Relaxed point defects in La2Au12Ga7 (P-6)

Each is one defect in a periodic cell, named by the atoms that it adds and removes. Nearby atoms may have rearranged, and its site needn't be the most stable one. Unless it was free, the lattice is the bulk crystal's, which may come from another functional.

One Ga vacancy (Au36Ga20La6), relaxed in r2SCAN:
62
Lattice="-10.3324 0 0 5.1662 -8.9481 0 0 0 12.974" pbc="T T T"
Au 0.427 -8.351 0
Ga -2.128 -7.748 0
Ga 2.608 -6.917 0
Au -5.072 -6.667 0
Au -2.279 -5.143 0
Au 1.852 -4.403 0
Ga -0.48 -3.231 0
La -5.166 -2.983 0
Au -8.404 -1.223 0
Au -2.023 -1.059 0
Ga -3.974 -5.451 2.095
Au -6.574 -5.02 2.119
Au -2.698 -3.184 2.119
Ga -7.9 -2.781 2.095
Au -6.226 -0.745 2.119
Ga -3.625 -0.716 2.095
Au -3.589 -8.099 2.178
Au 3.642 -8.006 2.178
La 0 -5.965 2.154
Au -0.054 -1.791 2.178
Au 0.644 -8.35 4.287
Ga -1.88 -7.856 4.286
Ga 2.577 -6.648 4.286
Au -5.133 -6.36 4.295
Au -2.387 -5.331 4.287
Au 1.743 -4.215 4.287
Ga -0.697 -3.393 4.286
La -5.166 -2.983 4.298
Au -8.107 -1.323 4.295
Au -2.258 -1.266 4.295
Ga 0 0 4.502
Au -3.414 -7.969 6.487
Au 3.442 -7.92 6.487
La 0 -5.965 6.487
Ga -4.035 -5.407 6.487
Au -6.656 -5.013 6.487
Au -2.663 -3.258 6.487
Ga -7.831 -2.75 6.487
Au -0.028 -2.007 6.487
Ga -3.632 -0.791 6.487
Au -6.179 -0.677 6.487
Ga 0 0 8.472
Au 0.644 -8.35 8.687
Ga -1.88 -7.856 8.688
Ga 2.577 -6.648 8.688
Au -5.133 -6.36 8.679
Au -2.387 -5.331 8.687
Au 1.743 -4.215 8.687
Ga -0.697 -3.393 8.688
La -5.166 -2.983 8.676
Au -8.107 -1.323 8.679
Au -2.258 -1.266 8.679
Au -3.589 -8.099 10.796
Au 3.642 -8.006 10.796
La 0 -5.965 10.82
Au -0.054 -1.791 10.796
Ga -3.974 -5.451 10.879
Au -6.574 -5.02 10.855
Au -2.698 -3.184 10.855
Ga -7.9 -2.781 10.879
Au -6.226 -0.745 10.855
Ga -3.625 -0.716 10.879
